Relaxed structures: P63/mmc Os(0001) on F-43m VFeSb(110)

11 cells of Os(0001) on 3 of VFeSb(110), with [5-4-10] along [1-1-2]; the film is strained by +2.5% and −3.9% in the plane and +0.6% along its normal. The learned potential PET-MAD placed the film on the substrate, for up to three pairs of terminations. DFT then relaxed up to 6 Å on each side of the interface, with the rest of the substrate held and the rest of the film rigid, and the same atoms of each slab alone.

The interface (Fe33Os66Sb33V33), relaxed in r2SCAN+rVV10:
165
Lattice="4.0576 5.7383 0 -8.1151 5.7383 0 0 0 48" pbc="T T F"
Sb -0.001 2.68 7.266
Sb -4.058 8.418 7.266
Sb -0.001 8.418 7.266
Fe -2.029 4.205 7.692
Fe 2.029 4.205 7.692
V -4.059 5.588 7.69
V -0.002 5.588 7.69
Fe -2.029 9.943 7.692
V -4.059 11.326 7.69
V -2.029 2.849 9.39
V -6.086 8.587 9.39
V -2.029 8.587 9.39
Fe -0.002 1.352 9.47
Fe -4.059 7.09 9.47
Fe -0.002 7.09 9.47
Sb -6.088 5.712 9.602
Sb -2.03 5.712 9.602
Sb 2.027 5.712 9.602
Sb -0.002 2.826 11.491
Sb -4.059 8.564 11.491
Sb -0.002 8.564 11.491
Fe -2.031 4.268 11.604
Fe 2.027 4.268 11.604
V -4.057 5.696 11.587
V 0.001 5.696 11.587
Fe -2.031 10.006 11.604
V -4.057 11.435 11.587
Fe 0 1.435 13.567
V -2.029 2.869 13.567
V 2.029 2.869 13.567
Sb -6.086 5.738 13.567
Sb -2.029 5.738 13.567
Sb 2.029 5.738 13.567
Fe -4.058 7.173 13.567
Fe 0 7.173 13.567
V -2.029 8.607 13.567
V 0 0 15.595
Sb -4.058 2.869 15.595
Sb 0 2.869 15.595
Fe -6.086 4.304 15.595
Fe -2.029 4.304 15.595
Fe 2.029 4.304 15.595
V -4.058 5.738 15.595
V 0 5.738 15.595
Sb -4.058 8.607 15.595
Fe 0 1.435 17.624
V -2.029 2.869 17.624
V 2.029 2.869 17.624
Sb -6.086 5.738 17.624
Sb -2.029 5.738 17.624
Sb 2.029 5.738 17.624
Fe -4.058 7.173 17.624
Fe 0 7.173 17.624
V -2.029 8.607 17.624
V 0 0 19.653
Sb -4.058 2.869 19.653
Sb 0 2.869 19.653
Fe -6.086 4.304 19.653
Fe -2.029 4.304 19.653
Fe 2.029 4.304 19.653
V -4.058 5.738 19.653
V 0 5.738 19.653
Sb -4.058 8.607 19.653
Fe 0 1.435 21.682
V -2.029 2.869 21.682
V 2.029 2.869 21.682
Sb -6.086 5.738 21.682
Sb -2.029 5.738 21.682
Sb 2.029 5.738 21.682
Fe -4.058 7.173 21.682
Fe 0 7.173 21.682
V -2.029 8.607 21.682
V -0.017 0.013 23.73
Sb -4.059 2.901 23.662
Sb 0.015 2.882 23.696
Fe -6.084 4.319 23.736
Fe -2.025 4.3 23.715
Fe 2.034 4.319 23.736
V -4.077 5.764 23.715
V 0.008 5.757 23.712
Sb -4.06 8.629 23.7
Fe 0.009 7.192 25.645
Fe -0.033 1.446 25.725
V -2.033 2.88 25.663
Sb -2.03 5.762 25.724
Fe -4.077 7.19 25.711
V -1.987 8.62 25.697
V 2.012 2.862 25.758
Sb -6.119 5.737 25.786
Sb 2.006 5.713 25.802
Sb -3.974 2.837 27.641
Sb -0.117 2.825 27.732
V -4.077 5.806 27.735
Sb -3.96 8.588 27.715
Fe 2.003 4.25 27.849
Fe -2.063 4.491 27.842
V -0.059 5.72 27.824
V -4.107 11.395 27.842
Fe -5.938 4.341 27.864
Os -3.931 4.486 29.941
Os -0.957 0.877 29.977
Os 1.254 2.444 30.031
Os 0.89 5.061 30.025
Os -6.519 5.574 29.975
Os -1.743 6.062 29.96
Os -4.301 7.113 29.987
Os -2.111 8.676 30.025
Os -1.386 3.484 30.066
Os 0.45 7.58 30.05
Os -4.737 9.753 30.057
Os -0.33 2.261 32.143
Os -2.944 3.302 32.137
Os -5.539 4.345 32.129
Os -0.735 4.877 32.134
Os -3.32 5.906 32.106
Os -5.878 6.955 32.138
Os -1.107 7.479 32.142
Os -3.663 8.522 32.145
Os -4.043 11.144 32.12
Os 1.866 3.828 32.179
Os 1.503 6.437 32.162
Os -0.976 0.869 34.291
Os 1.231 2.426 34.292
Os -1.351 3.471 34.286
Os -3.936 4.517 34.268
Os 0.86 5.04 34.285
Os -6.514 5.56 34.279
Os -1.732 6.08 34.274
Os -4.297 7.126 34.288
Os 0.486 7.647 34.29
Os -2.086 8.691 34.289
Os -4.661 9.734 34.287
Os -0.37 2.258 36.477
Os -2.952 3.302 36.477
Os 1.843 3.823 36.477
Os -5.534 4.345 36.477
Os -0.739 4.867 36.477
Os -3.321 5.91 36.477
Os 1.475 6.432 36.477
Os -5.903 6.953 36.477
Os -1.108 7.475 36.477
Os -3.69 8.518 36.477
Os -4.059 11.127 36.477
Os -0.996 0.861 38.666
Os 1.218 2.426 38.666
Os -1.364 3.469 38.666
Os -3.946 4.512 38.666
Os 0.849 5.034 38.666
Os -6.529 5.556 38.666
Os -1.733 6.077 38.666
Os -4.315 7.12 38.666
Os 0.48 7.642 38.666
Os -2.102 8.686 38.666
Os -4.684 9.729 38.666
Os -0.347 2.271 40.762
Os -2.929 3.314 40.762
Os 1.866 3.836 40.762
Os -5.511 4.357 40.762
Os -0.716 4.879 40.762
Os -3.298 5.923 40.762
Os 1.497 6.444 40.762
Os -5.88 6.966 40.762
Os -1.085 7.487 40.762
Os -3.667 8.531 40.762
Os -4.036 11.139 40.762

The strained slab of P63/mmc Os(0001) alone (Os66), relaxed in r2SCAN+rVV10:
66
Lattice="4.0576 5.7383 0 -8.1151 5.7383 0 0 0 24" pbc="T T F"
Os -0.965 0.864 6.644
Os 1.248 2.429 6.644
Os -1.335 3.473 6.644
Os -3.917 4.516 6.644
Os 0.879 5.038 6.644
Os -6.499 5.559 6.644
Os -1.703 6.081 6.644
Os -4.286 7.124 6.644
Os 0.509 7.646 6.644
Os -2.072 8.689 6.644
Os -4.654 9.732 6.644
Os -0.336 2.272 8.722
Os -2.918 3.315 8.722
Os 1.877 3.837 8.722
Os -5.5 4.359 8.722
Os -0.705 4.88 8.722
Os -3.287 5.924 8.722
Os 1.508 6.445 8.722
Os -5.869 6.967 8.722
Os -1.074 7.489 8.722
Os -3.656 8.532 8.722
Os -4.025 11.14 8.722
Os -0.968 0.872 10.884
Os 1.245 2.437 10.884
Os -1.337 3.48 10.884
Os -3.919 4.523 10.884
Os 0.876 5.045 10.884
Os -6.501 5.567 10.884
Os -1.706 6.088 10.884
Os -4.288 7.132 10.884
Os 0.507 7.653 10.884
Os -2.075 8.697 10.884
Os -4.657 9.74 10.884
Os -0.363 2.254 13.081
Os -2.945 3.297 13.081
Os 1.85 3.819 13.081
Os -5.528 4.341 13.081
Os -0.732 4.862 13.081
Os -3.314 5.906 13.081
Os 1.481 6.427 13.081
Os -5.896 6.949 13.081
Os -1.101 7.471 13.081
Os -3.683 8.514 13.081
Os -4.052 11.122 13.081
Os -0.989 0.856 15.27
Os 1.224 2.421 15.27
Os -1.358 3.465 15.27
Os -3.94 4.508 15.27
Os 0.855 5.03 15.27
Os -6.522 5.551 15.27
Os -1.727 6.073 15.27
Os -4.309 7.116 15.27
Os 0.486 7.638 15.27
Os -2.096 8.681 15.27
Os -4.678 9.724 15.27
Os -0.34 2.266 17.366
Os -2.923 3.31 17.366
Os 1.873 3.831 17.366
Os -5.505 4.353 17.366
Os -0.709 4.875 17.366
Os -3.292 5.918 17.366
Os 1.504 6.44 17.366
Os -5.874 6.961 17.366
Os -1.078 7.483 17.366
Os -3.66 8.526 17.366
Os -4.029 11.135 17.366
